Relaxed point defects in Ag2Ga2Se3S (C2)

Each is one defect in a periodic cell, named by the atoms that it adds and removes. Nearby atoms may have rearranged, and its site needn't be the most stable one. Unless it was free, the lattice is the bulk crystal's, which may come from another functional.

Zn in place of one Ga atom (Ag12Ga11S6Se18Zn, charge -1), relaxed in r2SCAN:
48
Lattice="-3.3693 9.0196 -5.1574 3.3693 9.0196 5.1574 5.5534 0 -10.3665" pbc="T T T"
Se 3.314 7.403 -11.753
Se 3.321 13.418 -11.74
Ag 1.274 9.001 -11.246
Se 5.538 10.279 -10.381
Ag 3.682 5.935 -9.493
Ag 3.696 12.014 -9.499
Se 1.663 10.41 -8.95
Zn 6.028 2.927 -8.421
Ga 6.041 8.947 -8.436
Ga 6.038 14.99 -8.424
S 4.128 1.747 -7.773
S 4.164 7.759 -7.792
S 4.173 13.797 -7.763
Ga 2.294 2.89 -7.121
Ga 2.308 8.951 -7.132
Ga 2.292 14.965 -7.12
Se 0.547 7.398 -6.572
Se 6.7 10.394 -6.615
Se 0.553 13.395 -6.555
Ag 4.671 5.963 -6.094
Ag 4.68 11.988 -6.084
Ag -1.459 9.019 -6.029
Se 2.772 4.281 -5.186
Se 2.802 10.293 -5.182
Se 2.783 16.318 -5.177
Ag 0.896 5.961 -4.288
Ag 7.028 8.985 -4.305
Ag 0.911 11.969 -4.249
Se 5.003 7.374 -3.797
Se -1.103 10.387 -3.772
Se 5.001 13.392 -3.777
Ga 3.264 2.943 -3.236
Ga 3.259 8.938 -3.231
Ga 3.259 14.964 -3.233
S 1.385 1.771 -2.602
S 1.404 7.744 -2.585
S 1.375 13.813 -2.593
Ga -0.479 8.95 -1.997
Ga -0.481 2.984 -1.936
Ga -0.522 14.964 -1.902
Se 3.861 10.395 -1.401
Ag 1.855 5.946 -0.888
Ag 1.829 11.991 -0.92
Se 0.003 4.296 -0.024
Se 0.014 16.352 0.006
Ag 4.268 8.979 0.876
Se 2.244 7.387 1.396
Se 2.213 13.406 1.36

Zn in place of one Ga atom (Ag12Ga11S6Se18Zn, charge +1), relaxed in r2SCAN:
48
Lattice="-3.3693 9.0196 -5.1574 3.3693 9.0196 5.1574 5.5534 0 -10.3665" pbc="T T T"
Se 3.719 12.84 -11.988
Se 3.245 7.536 -11.84
Ag 1.212 9.029 -11.126
Se 5.474 16.239 -10.448
Se 5.675 10.246 -10.171
Ag 3.641 6.055 -9.632
Ag 3.787 11.929 -9.337
Se 1.69 10.412 -8.917
Zn 5.5 3.014 -8.698
Ga 6.066 15.002 -8.456
Ga 6.099 8.827 -8.288
S 4.014 1.651 -7.763
S 4.158 7.693 -7.783
S 4.173 13.844 -7.811
Ga 2.199 2.849 -7.157
Ga 2.318 8.941 -7.117
Ga 2.285 14.958 -7.099
Se 6.702 10.396 -6.567
Se 0.481 13.445 -6.57
Se 0.574 7.372 -6.549
Ag -1.653 8.704 -6.45
Ag 4.697 12.048 -6.147
Ag 4.159 6.15 -5.873
Se 2.741 4.161 -5.184
Se 2.876 10.304 -5.208
Se 2.761 16.313 -5.16
Ag 7.001 8.942 -4.37
Ag 1.089 12.001 -4.429
Ag 0.963 5.924 -4.255
Se 5.079 13.386 -3.817
Se 4.987 7.402 -3.74
Ga 3.371 14.964 -3.261
Ga 3.271 2.899 -3.191
Ga 3.244 8.991 -3.211
Se -1.058 11.073 -3.172
S 1.276 7.904 -2.718
S 1.541 13.733 -2.624
S 1.377 1.768 -2.537
Ga -0.525 2.976 -1.988
Ga -0.355 14.816 -2.027
Ga -0.47 9.05 -1.771
Se 3.842 10.342 -1.332
Ag 1.86 6.1 -1.098
Ag 1.896 11.987 -0.859
Se -0.031 4.436 -0.18
Ag 4.226 8.933 0.967
Se 2.231 13.43 1.332
Se 2.226 7.247 1.374

Zn in place of one Ga atom (Ag12Ga11S6Se18Zn, atomic moments summing to 0.8 μB), relaxed in r2SCAN:
48
Lattice="-3.3693 9.0196 -5.1574 3.3693 9.0196 5.1574 5.5534 0 -10.3665" pbc="T T T"
Se 3.296 7.413 -11.758
Se 3.283 13.428 -11.742
Ag 1.271 9.02 -11.211
Se 5.536 4.275 -10.389
Se 5.533 10.279 -10.379
Ag 3.675 5.944 -9.526
Ag 3.712 12.021 -9.522
Se 1.681 10.417 -8.936
Zn 6.028 2.916 -8.414
Ga 6.034 8.948 -8.43
Ga 6.023 14.982 -8.421
S 4.128 1.725 -7.777
S 4.163 7.736 -7.789
S 4.158 13.783 -7.759
Ga 2.295 2.888 -7.138
Ga 2.304 8.939 -7.123
Ga 2.282 14.964 -7.115
Se 0.525 7.405 -6.562
Se 6.678 10.395 -6.604
Se 0.512 13.408 -6.547
Ag 4.621 5.957 -6.056
Ag 4.669 11.992 -6.068
Ag -1.474 9.025 -6.003
Se 2.764 4.264 -5.182
Se 2.803 10.287 -5.178
Se 2.786 16.317 -5.175
Ag 0.898 5.957 -4.308
Ag 7.036 8.971 -4.315
Ag 0.938 11.962 -4.272
Se 5.009 7.383 -3.794
Se -1.082 10.395 -3.768
Se 5.005 13.408 -3.776
Ga 3.259 2.927 -3.222
Ga 3.258 8.943 -3.22
Ga 3.241 14.965 -3.221
S 1.376 1.752 -2.596
S 1.406 7.727 -2.586
S 1.359 13.796 -2.592
Ga -0.498 2.965 -1.959
Ga -0.476 8.942 -1.988
Ga -0.536 14.965 -1.915
Se 3.859 10.402 -1.393
Ag 1.808 5.938 -0.864
Ag 1.82 11.984 -0.915
Se 0.006 16.341 0.001
Ag 4.283 8.969 0.861
Se 2.244 7.397 1.385
Se 2.214 13.412 1.357

Zn in place of one Ga atom (Ag12Ga11S6Se18Zn, charge +3), loosely relaxed in r2SCAN:
48
Lattice="-3.3693 9.0196 -5.1574 3.3693 9.0196 5.1574 5.5534 0 -10.3665" pbc="T T T"
Ga 4.395 3.353 -12.112
Se 3.369 13.524 -11.771
Se 3.271 7.442 -11.708
Ag 1.365 8.855 -10.76
Ag 4.153 12.24 -9.64
Ag 3.651 5.964 -9.331
Se 2.15 10.645 -9.054
Zn 6.521 3.349 -8.673
Ga 6.139 8.91 -8.443
Ga 5.989 15.133 -8.446
S 4.246 7.832 -7.811
S 4.251 13.805 -7.727
Ga 2.429 9.073 -7.197
Ga 2.289 14.803 -7.067
Ga 1.874 3.186 -6.649
Se 0.811 7.357 -6.645
Se 6.938 10.227 -6.559
Se 0.516 13.276 -6.529
Ag 5.019 11.954 -6.191
Ag 4.913 6.272 -6.017
Ag -1.089 8.789 -5.868
S 2.569 1.11 -5.658
Se 2.921 10.46 -5.285
Se 2.945 4.661 -5.133
Se 2.87 16.042 -5.121
Ag 6.79 8.316 -4.673
Ag 0.856 5.941 -4.187
Ag 0.907 11.879 -4.216
Se -1.21 10.4 -3.868
S 1.986 1.479 -3.708
Se 5.171 13.179 -3.68
Se 4.806 7.431 -3.513
Ga 3.623 3.079 -3.435
Ga 3.097 9.158 -3.289
Ga 3.457 14.81 -3.172
S 1.293 7.881 -2.712
S 1.434 13.816 -2.673
Ga -0.587 8.976 -2.058
Ga -0.409 15.024 -1.975
Ag 1.961 5.987 -1.295
Se 3.249 10.676 -1.333
Ag 1.178 12.201 -0.885
Se 0.013 4.533 -0.129
Se 0.132 16.415 -0.09
Se -0.007 10.185 -0.028
Ag 3.978 8.385 0.094
Se 2.113 7.206 1.276
Se 2.127 13.49 1.338

As in place of one Se atom (Ag12AsGa12S6Se17, charge +1), relaxed in r2SCAN:
48
Lattice="-3.3693 9.0196 -5.1574 3.3693 9.0196 5.1574 5.5534 0 -10.3665" pbc="T T T"
Se 3.274 8.037 -12.357
Se 3.292 13.293 -11.742
Ag 1.12 8.987 -11.119
Se 5.432 16.265 -10.549
Se 5.564 4.202 -10.271
Se 5.607 10.417 -10.21
Ag 3.666 12.13 -9.324
Ag 3.775 5.723 -9.085
Se 1.699 10.435 -8.96
Ga 6.038 15.064 -8.578
Ga 6.094 8.927 -8.38
Ga 6 2.738 -8.345
S 4.165 7.785 -7.829
S 4.041 1.727 -7.729
S 4.275 13.901 -7.664
Ga 2.268 8.917 -7.173
Ga 2.218 2.956 -7.103
Ga 2.321 14.999 -7.143
Se 0.512 7.374 -6.604
Se 6.694 10.404 -6.577
Se 0.573 13.406 -6.626
Ag 4.649 5.928 -6.17
Ag -1.547 8.938 -6.119
Ag 4.601 11.915 -6.146
Se 2.75 4.318 -5.184
Se 2.788 10.191 -5.176
Se 2.698 16.313 -5.154
Ag 1.287 12.114 -4.454
Ag 0.958 6.108 -4.295
Ag 7.028 8.999 -4.326
Se 5.067 7.341 -3.862
Se 4.96 13.355 -3.832
Se -1.051 4.517 -3.698
As -1.48 9.823 -3.649
Ga 3.265 2.938 -3.275
Ga 3.236 14.931 -3.253
Ga 3.384 8.91 -3.202
S 1.396 1.802 -2.55
S 1.372 13.708 -2.588
S 1.567 7.72 -2.466
Ga -0.562 14.845 -2.047
Ga -0.495 2.97 -1.913
Ga 0.013 9.234 -1.875
Se 3.876 10.397 -1.373
Ag 1.882 5.831 -0.8
Ag 1.932 12.078 -0.753
Ag 4.242 9.026 0.949
Se 2.241 7.365 1.348

As in place of one Se atom (Ag12AsGa12S6Se17, charge -1), relaxed in r2SCAN:
48
Lattice="-3.3693 9.0196 -5.1574 3.3693 9.0196 5.1574 5.5534 0 -10.3665" pbc="T T T"
Se 3.278 13.402 -11.774
Se 3.339 7.378 -11.745
Ag 1.307 8.976 -11.279
Se 5.532 4.289 -10.356
Se 5.547 10.267 -10.37
Ag 3.671 5.968 -9.463
Ag 3.697 11.979 -9.509
Se 1.644 10.4 -8.966
Ga 6.13 2.84 -8.46
Ga 6.04 8.957 -8.424
Ga 6.038 14.976 -8.409
S 4.153 1.783 -7.763
S 4.161 7.776 -7.772
S 4.163 13.776 -7.788
Ga 2.282 2.928 -7.122
Ga 2.298 8.971 -7.119
Ga 2.291 14.962 -7.142
Se 0.531 7.418 -6.578
Se 6.709 10.393 -6.592
Se 0.569 13.385 -6.557
Ag 4.637 5.971 -6.08
Ag 4.675 11.986 -6.092
Ag -1.499 9.03 -6.005
Se 2.754 4.297 -5.18
Se 2.799 10.31 -5.177
Se 2.784 16.322 -5.198
Ag 0.89 6.006 -4.277
Ag 7.08 8.99 -4.288
Ag 0.851 11.981 -4.204
As -1.065 10.386 -3.891
Se 5.028 7.4 -3.806
Se 4.999 13.402 -3.792
Ga 3.261 2.943 -3.238
Ga 3.245 8.934 -3.239
Ga 3.265 14.986 -3.239
S 1.378 1.766 -2.634
S 1.403 13.815 -2.579
S 1.413 7.746 -2.544
Ga -0.508 9.006 -2.055
Ga -0.473 2.96 -1.941
Ga -0.506 14.943 -1.924
Se 3.885 10.396 -1.416
Ag 1.876 5.926 -0.869
Ag 1.834 11.974 -0.906
Se 0 16.308 -0.002
Ag 4.258 8.965 0.86
Se 2.235 7.379 1.402
Se 2.23 13.406 1.377

As in place of one Se atom (Ag12AsGa12S6Se17, charge +3), relaxed in r2SCAN:
48
Lattice="-3.3693 9.0196 -5.1574 3.3693 9.0196 5.1574 5.5534 0 -10.3665" pbc="T T T"
S 2.133 10.318 -13.317
Se 3.325 13.471 -11.709
Se 3.384 7.172 -11.608
Ag 1.43 8.913 -11.218
Se 5.509 4.497 -10.401
Se 5.588 16.311 -10.29
Ag 3.699 11.961 -9.47
Ag 3.592 5.936 -9.109
Se 1.597 10.448 -9.042
Ga 6.566 3.343 -8.645
Ga 6.059 9.04 -8.385
Ga 6.104 14.887 -8.375
S 4.117 7.946 -7.764
S 4.16 13.795 -7.807
Ga 2.171 9.034 -7.155
Ga 2.307 15.021 -7.196
Ga 1.523 3.27 -6.868
Se 0.468 7.367 -6.655
Se 0.586 13.419 -6.591
Se 6.619 10.493 -6.505
Ag 4.684 6.107 -6.199
Ag -1.59 8.946 -6.155
Ag 4.412 11.919 -6.143
Se 2.756 16.426 -5.266
Se 2.809 4.361 -5.227
Se 2.445 10.414 -5.146
Ag 0.876 6.008 -4.352
Ag 7.076 9.055 -4.258
Ag 0.239 11.949 -4.197
Se 5.059 7.494 -3.883
As -1.341 9.951 -3.762
Se 4.916 13.347 -3.82
Ga 3.181 14.988 -3.375
Ga 3.253 3.005 -3.26
Ga 3.217 8.995 -3.345
S 1.32 13.745 -2.679
S 1.479 7.672 -2.604
S 1.404 1.854 -2.467
Ga -0.528 3.015 -1.897
Ga -0.458 15.003 -1.893
Ga -0.374 8.667 -1.757
Se 3.949 10.202 -1.331
Ag 2.034 11.97 -1.011
Ag 1.985 5.999 -0.834
Se 0.049 10.324 -0.06
Ag 4.325 9 1.138
Se 2.27 13.356 1.328
Se 2.256 7.45 1.446

As in place of one Se atom (Ag12AsGa12S6Se17, atomic moments summing to 0.6 μB), relaxed in r2SCAN:
48
Lattice="-3.3693 9.0196 -5.1574 3.3693 9.0196 5.1574 5.5534 0 -10.3665" pbc="T T T"
Se 3.307 13.413 -11.772
Se 3.327 7.39 -11.74
Ag 1.291 8.965 -11.245
Se 5.519 4.299 -10.36
Se 5.543 10.289 -10.379
Ag 3.664 5.978 -9.459
Ag 3.687 11.991 -9.507
Se 1.647 10.402 -8.959
Ga 6.085 2.885 -8.452
Ga 6.028 8.959 -8.433
Ga 6.054 14.969 -8.395
S 4.158 7.773 -7.77
S 4.169 13.78 -7.79
S 4.169 1.763 -7.75
Ga 2.295 2.932 -7.126
Ga 2.274 8.94 -7.141
Ga 2.308 14.969 -7.139
Se 0.504 7.388 -6.581
Se 6.689 10.393 -6.597
Se 0.553 13.408 -6.585
Ag 4.632 5.966 -6.082
Ag 4.668 11.986 -6.091
Ag -1.521 9.027 -6.014
Se 2.758 4.297 -5.184
Se 2.803 10.272 -5.185
Se 2.77 16.314 -5.184
Ag 0.903 6.004 -4.277
Ag 7.043 9.004 -4.289
Ag 0.945 11.959 -4.324
As -1.05 10.406 -3.864
Se 5.03 7.391 -3.804
Se 5.007 13.393 -3.802
Ga 3.248 14.945 -3.253
Ga 3.266 2.944 -3.249
Ga 3.26 8.923 -3.216
S 1.384 1.769 -2.6
S 1.361 13.76 -2.606
S 1.416 7.741 -2.546
Ga -0.488 8.973 -2.009
Ga -0.492 2.958 -1.937
Ga -0.497 14.973 -1.94
Se 3.899 10.403 -1.408
Ag 1.866 5.932 -0.86
Ag 1.855 11.983 -0.886
Se 0.013 16.333 0.02
Ag 4.274 8.991 0.87
Se 2.242 7.402 1.391
Se 2.243 13.412 1.382

As in place of one Se atom (Ag12AsGa12S6Se17, charge +2, atomic moments summing to 0.7 μB), loosely relaxed in r2SCAN:
48
Lattice="-3.3693 9.0196 -5.1574 3.3693 9.0196 5.1574 5.5534 0 -10.3665" pbc="T T T"
S 2.111 10.334 -13.307
Se 3.329 13.465 -11.707
Se 3.412 7.168 -11.615
Ag 1.467 8.897 -11.218
Se 5.514 4.488 -10.405
Ag 3.689 11.95 -9.443
Ag 3.606 5.927 -9.107
Se 1.581 10.439 -9.03
Ga 6.56 3.323 -8.638
Ga 6.06 9.046 -8.393
Ga 6.083 14.911 -8.384
S 4.12 7.948 -7.758
S 4.149 13.806 -7.799
Ga 2.288 15.027 -7.194
Ga 2.176 9.035 -7.15
Ga 1.523 3.273 -6.865
Se 0.493 7.356 -6.641
Se 0.604 13.404 -6.574
Se 6.621 10.494 -6.523
Ag 4.692 6.096 -6.195
Ag -1.545 8.947 -6.192
Ag 4.42 11.912 -6.151
Se 2.757 16.421 -5.266
Se 2.809 4.365 -5.221
Se 2.45 10.413 -5.141
Ag 0.869 5.993 -4.305
Ag 7.085 9.047 -4.286
Ag 0.25 11.958 -4.156
Se 5.052 7.493 -3.878
As -1.334 9.962 -3.784
Se 4.92 13.349 -3.817
Ga 3.191 15.004 -3.372
Ga 3.203 8.981 -3.346
Ga 3.247 3.006 -3.246
S 1.332 13.764 -2.671
S 1.467 7.688 -2.581
S 1.385 1.863 -2.51
Ga -0.531 3.014 -1.908
Ga -0.465 15.006 -1.886
Ga -0.411 8.738 -1.811
Se 3.945 10.206 -1.34
Ag 2.03 11.968 -1.008
Ag 2.003 5.98 -0.849
Se 0.044 10.329 -0.046
Se 0.043 16.312 0.055
Ag 4.311 8.966 1.138
Se 2.247 13.362 1.327
Se 2.236 7.433 1.444

Mg in place of one Ga atom (Ag12Ga11MgS6Se18, charge +1), relaxed in r2SCAN:
48
Lattice="-3.3693 9.0196 -5.1574 3.3693 9.0196 5.1574 5.5534 0 -10.3665" pbc="T T T"
Se 3.76 12.855 -11.954
Se 3.24 7.53 -11.83
Ag 1.218 9.002 -11.07
Se 5.461 16.265 -10.45
Se 5.656 10.239 -10.151
Ag 3.667 6.017 -9.609
Ag 3.792 11.953 -9.307
Se 1.71 10.418 -8.902
Mg 5.488 3.042 -8.683
Ga 6.067 15.017 -8.466
Ga 6.119 8.826 -8.276
S 4.175 7.687 -7.777
S 4.184 13.86 -7.792
S 3.943 1.587 -7.704
Ga 2.156 2.802 -7.109
Ga 2.334 8.937 -7.111
Ga 2.285 14.959 -7.095
Se 0.581 7.376 -6.552
Se 6.734 10.415 -6.575
Se 0.486 13.442 -6.559
Ag -1.648 8.707 -6.454
Ag 4.736 12.069 -6.132
Ag 4.187 6.104 -5.907
Se 2.735 4.155 -5.173
Se 2.907 10.312 -5.214
Se 2.752 16.304 -5.149
Ag 6.956 8.951 -4.373
Ag 1.098 11.978 -4.431
Ag 0.946 5.914 -4.265
Se 5.086 13.364 -3.777
Se 4.963 7.376 -3.748
Ga 3.382 14.962 -3.258
Ga 3.28 2.897 -3.181
Ga 3.239 8.986 -3.223
Se -1.032 11.074 -3.139
S 1.249 7.927 -2.767
S 1.537 13.746 -2.642
S 1.381 1.772 -2.549
Ga -0.516 3.014 -2.04
Ga -0.343 14.844 -2.031
Ga -0.475 9.038 -1.749
Se 3.775 10.318 -1.313
Ag 1.893 6.14 -1.176
Ag 1.84 11.978 -0.901
Se 0.001 4.5 -0.278
Ag 4.226 8.931 0.97
Se 2.203 13.434 1.272
Se 2.223 7.242 1.356

Mg in place of one Ga atom (Ag32Ga31MgS16Se48, charge -1), relaxed in r2SCAN:
128
Lattice="-15.0688 0 5.2349 -3.962 0 -15.4981 -9.5154 -12.0261 -5.1316" pbc="T T T"
Mg -13.024 -9.095 -18.683
S -14.992 -10.316 -18.008
Ga -16.81 -9.16 -17.375
Ga -10.615 -6.048 -17.349
Se -18.624 -10.64 -16.802
Se -12.303 -7.588 -16.783
Se -16.278 -7.75 -15.466
Se -10.035 -4.657 -15.457
Se -22.431 -10.763 -15.412
Ag -11.934 -9.051 -14.572
Ag -11.982 -3.096 -14.58
Ag -5.843 -0.024 -14.627
Ag -18.098 -6.061 -14.542
Ag -24.276 -9.061 -14.408
Se -14.002 -10.625 -14.065
Se -14.046 -4.649 -14.09
Se -7.893 -1.607 -14.065
Se -26.243 -10.72 -14.022
Se -20.165 -7.62 -14.022
Ga -15.78 -9.081 -13.52
Ga -21.927 -6.064 -13.462
Ga -9.633 -6.039 -13.521
Ga -15.775 -3.079 -13.511
Ga -9.667 -0.073 -13.507
S -11.498 -7.223 -12.875
S -17.656 -4.247 -12.863
S -11.539 -1.272 -12.897
S -17.644 -10.269 -12.847
S -23.792 -7.216 -12.797
Ga -13.39 -6.07 -12.251
Ga -7.247 -3.062 -12.252
Ga -19.529 -9.097 -12.216
Ga -19.523 -3.059 -12.212
Ga -13.394 -0.079 -12.229
Se -21.284 -10.652 -11.658
Se -15.132 -7.643 -11.683
Se -8.98 -4.63 -11.67
Se -15.155 -1.633 -11.687
Se -21.254 -4.632 -11.637
Ag -11.006 -9.098 -11.264
Ag -17.145 -6.045 -11.155
Ag -11.014 -3.04 -11.164
Ag -4.822 -0.02 -11.21
Ag -23.313 -9.058 -11.129
Se -25.179 -10.773 -10.262
Se -12.901 -10.734 -10.314
Se -19.038 -7.737 -10.273
Se -12.929 -4.706 -10.308
Se -19.04 -1.701 -10.278
Se -6.716 -1.711 -10.319
Ag -14.757 -9.06 -9.381
Ag -8.62 -6.084 -9.376
Ag -14.786 -3.019 -9.384
Ag -8.572 -0.031 -9.427
Ag -20.899 -6.07 -9.332
Se -10.698 -7.642 -8.998
Se -16.803 -10.64 -8.871
Se -16.818 -4.622 -8.885
Se -10.621 -1.619 -8.907
Se -22.963 -7.631 -8.846
Ga -12.417 -6.067 -8.377
Ga -6.271 -3.066 -8.377
Ga -12.402 -0.091 -8.351
Ga -18.565 -9.082 -8.322
Ga -18.57 -3.049 -8.326
S -20.437 -10.261 -7.672
S -14.288 -7.25 -7.703
S -8.13 -4.252 -7.727
S -20.44 -4.238 -7.674
S -14.218 -1.315 -7.645
Ga -10.023 -9.01 -7.121
Ga -16.166 -6.077 -7.066
Ga -10.017 -3.088 -7.086
Ga -16.105 -0.105 -7.107
Ga -3.874 -0.066 -7.12
Ga -22.317 -9.081 -7.025
Se -24.043 -10.672 -6.468
Se -11.756 -10.614 -6.547
Se -17.916 -7.641 -6.493
Se -11.743 -4.669 -6.527
Se -17.889 -1.634 -6.498
Se -5.613 -1.635 -6.543
Ag -13.772 -9.032 -5.973
Ag -19.924 -6.031 -5.966
Ag -7.619 -6.044 -6.035
Ag -7.633 -0.043 -6.004
Ag -13.734 -3.1 -5.914
Se -9.506 -7.685 -5.237
Se -15.66 -10.752 -5.106
Se -21.806 -7.731 -5.08
Se -15.679 -4.736 -5.111
Se -9.524 -1.733 -5.142
Ag -17.527 -9.082 -4.203
Ag -11.353 -6.132 -4.196
Ag -5.231 -3.059 -4.236
Ag -17.533 -3.043 -4.211
Ag -11.37 -0.038 -4.231
Se -19.585 -10.641 -3.683
Se -13.449 -7.652 -3.691
Se -19.58 -4.624 -3.688
Se -7.272 -4.632 -3.73
Se -13.417 -1.621 -3.707
Ga -15.195 -6.089 -3.167
Ga -9.037 -3.086 -3.195
Ga -15.189 -0.068 -3.18
Ga -2.897 -0.031 -3.222
Ga -21.341 -9.077 -3.119
S -10.922 -4.263 -2.563
S -4.766 -1.228 -2.581
S -23.226 -10.242 -2.512
S -17.08 -7.254 -2.53
S -17.061 -1.246 -2.515
Ga -18.951 -6.084 -1.866
Ga -12.787 -3.089 -1.896
Ga -6.651 -0.075 -1.914
Se -8.409 -1.632 -1.363
Se -20.669 -7.66 -1.277
Se -14.55 -4.639 -1.339
Ag -10.406 -6.081 -0.888
Ag -4.181 -2.975 -0.872
Ag -22.692 -12.02 -0.788
Ag -16.647 -9.004 -0.777
Ag -16.554 -3.032 -0.802
Ag -10.415 -0.021 -0.821
Se -12.298 -1.729 0.042
Se -18.435 -4.728 0.073
Ag -14.146 -0.059 0.985
Se -16.218 -1.611 1.462

P in place of one S atom (Ag12Ga12PS5Se18, charge +1), loosely relaxed in r2SCAN:
48
Lattice="-3.3693 9.0196 -5.1574 3.3693 9.0196 5.1574 5.5534 0 -10.3665" pbc="T T T"
Se 3.441 7.256 -11.713
Ag 1.163 8.423 -11.698
Se 3.35 13.616 -11.679
Se 5.513 10.301 -10.227
Se 1.355 10.688 -10.018
Ag 3.694 5.762 -9.475
Ag 3.601 12.027 -9.517
Ga 6.078 14.906 -8.416
Ga 6.158 8.958 -8.326
Ga 6.099 2.968 -8.175
S 4.215 7.699 -7.942
S 4.174 13.738 -7.79
P 4.247 1.824 -7.197
Ga 2.269 14.896 -7.195
Ga 2.215 3.038 -7.108
Se 0.596 13.229 -6.781
Se 0.41 7.485 -6.707
Ga 2.562 8.405 -6.667
Se 6.8 10.345 -6.446
Ag 4.669 11.841 -6.243
Ag 4.532 6.028 -6.061
Ag -1.531 9.193 -5.906
Se 2.421 4.625 -5.299
Se 2.79 10.213 -5.187
Se 2.633 16.22 -5.212
Ag 0.876 12.045 -4.371
Ag 0.545 6.275 -4.244
Ag 7.203 9.143 -3.985
Se 4.967 13.305 -3.914
Se 5.093 7.451 -3.809
Ga 3.134 3.1 -3.623
Se -1.068 10.438 -3.597
Ga 3.256 14.875 -3.316
Ga 3.31 8.956 -3.152
S 1.467 1.786 -2.657
S 1.39 13.754 -2.584
S 1.455 7.754 -2.476
Ga -0.389 2.918 -1.868
Ga -0.397 15.064 -1.92
Ga -0.422 8.935 -1.823
Se 3.845 10.479 -1.387
Ag 2.016 5.843 -0.871
Ag 1.76 11.984 -0.844
Se 0.119 4.199 0.125
Se 0.078 16.365 0.066
Ag 4.243 9.063 0.823
Se 2.299 7.404 1.366
Se 2.248 13.32 1.435

P in place of one S atom (Ag32Ga32PS15Se48, charge -1), relaxed in r2SCAN:
128
Lattice="-15.0688 0 5.2349 -3.962 0 -15.4981 -9.5154 -12.0261 -5.1316" pbc="T T T"
Ga -13.074 -9.166 -18.669
P -14.864 -10.4 -18.035
Ga -16.665 -9.173 -17.417
Ga -10.612 -6.09 -17.41
Se -12.336 -7.65 -16.884
Se -18.548 -10.63 -16.825
Se -16.295 -7.74 -15.451
Se -10.103 -4.726 -15.476
Se -22.402 -10.755 -15.426
Ag -11.992 -9.057 -14.598
Ag -11.981 -3.063 -14.565
Ag -5.857 -0.036 -14.557
Ag -24.242 -9.042 -14.506
Ag -18.114 -6.061 -14.532
Se -14.016 -10.65 -14.052
Se -14.018 -4.649 -14.07
Se -7.914 -1.653 -14.096
Se -26.258 -10.624 -14.015
Se -20.167 -7.636 -14.032
Ga -15.775 -9.077 -13.528
Ga -21.917 -6.077 -13.468
Ga -9.633 -6.075 -13.529
Ga -15.764 -3.085 -13.504
Ga -9.63 -0.062 -13.497
S -17.644 -10.271 -12.853
S -11.502 -7.264 -12.887
S -17.641 -4.259 -12.854
S -11.516 -1.258 -12.885
S -23.785 -7.247 -12.815
Ga -7.233 -3.063 -12.263
Ga -19.52 -9.099 -12.215
Ga -13.38 -6.092 -12.234
Ga -19.506 -3.073 -12.197
Ga -13.382 -0.083 -12.23
Se -21.278 -10.656 -11.652
Se -15.126 -7.655 -11.67
Se -8.977 -4.643 -11.691
Se -15.144 -1.635 -11.673
Se -21.266 -4.636 -11.643
Ag -11.004 -9.062 -11.19
Ag -17.14 -6.058 -11.157
Ag -10.999 -3.046 -11.183
Ag -4.824 -0.018 -11.232
Ag -23.303 -9.064 -11.131
Se -12.886 -10.738 -10.293
Se -19.036 -7.741 -10.268
Se -12.887 -4.731 -10.294
Se -19.05 -1.714 -10.264
Se -6.718 -1.719 -10.319
Se -25.182 -10.753 -10.246
Ag -14.75 -9.066 -9.374
Ag -8.61 -6.063 -9.403
Ag -14.754 -3.053 -9.379
Ag -8.598 -0.031 -9.444
Ag -20.899 -6.054 -9.349
Se -16.794 -10.653 -8.875
Se -22.943 -7.64 -8.852
Se -10.648 -7.648 -8.912
Se -16.801 -4.635 -8.884
Se -10.634 -1.626 -8.906
Ga -12.399 -6.09 -8.35
Ga -6.27 -3.072 -8.379
Ga -12.403 -0.079 -8.352
Ga -18.547 -9.09 -8.321
Ga -18.547 -3.056 -8.313
S -20.423 -10.268 -7.669
S -14.274 -7.264 -7.688
S -8.136 -4.255 -7.72
S -20.422 -4.245 -7.669
S -14.266 -1.257 -7.689
Ga -10.007 -9.078 -7.054
Ga -16.147 -6.078 -7.052
Ga -10.015 -3.085 -7.078
Ga -16.157 -0.066 -7.082
Ga -3.871 -0.055 -7.1
Ga -22.303 -9.093 -7.026
Se -24.05 -10.66 -6.466
Se -11.757 -10.656 -6.521
Se -17.902 -7.647 -6.491
Se -11.755 -4.655 -6.512
Se -17.866 -1.657 -6.474
Se -5.611 -1.641 -6.542
Ag -13.76 -9.051 -5.964
Ag -7.629 -6.051 -6.028
Ag -19.922 -6.049 -5.975
Ag -13.77 -3.057 -5.997
Ag -7.63 -0.046 -6.03
Se -15.66 -10.751 -5.104
Se -21.805 -7.742 -5.083
Se -9.475 -7.735 -5.139
Se -15.668 -4.726 -5.111
Se -9.519 -1.732 -5.135
Ag -17.522 -9.069 -4.193
Ag -11.376 -6.111 -4.218
Ag -17.527 -3.056 -4.173
Ag -5.234 -3.049 -4.246
Ag -11.382 -0.048 -4.225
Se -19.57 -10.649 -3.692
Se -13.439 -7.642 -3.697
Se -19.578 -4.632 -3.694
Se -7.27 -4.629 -3.747
Se -13.42 -1.633 -3.718
Ga -15.167 -6.088 -3.171
Ga -9.038 -3.09 -3.189
Ga -15.184 -0.073 -3.172
Ga -2.879 -0.05 -3.214
Ga -21.331 -9.096 -3.131
S -4.756 -1.239 -2.57
S -23.204 -10.269 -2.487
S -17.061 -7.248 -2.522
S -10.907 -4.275 -2.538
S -17.058 -1.24 -2.501
Ga -18.931 -6.083 -1.872
Ga -12.78 -3.093 -1.893
Ga -6.635 -0.076 -1.909
Se -8.394 -1.64 -1.361
Se -20.675 -7.647 -1.308
Se -14.541 -4.638 -1.331
Ag -4.262 -3.045 -0.881
Ag -16.579 -9.033 -0.815
Ag -10.415 -6.109 -0.845
Ag -16.552 -3.043 -0.81
Ag -10.41 -0.043 -0.838
Se -12.292 -1.732 0.048
Se -18.438 -4.732 0.075
Ag -14.16 -0.051 0.967
Se -16.201 -1.632 1.468
Ag -13.19 -0.022 4.379
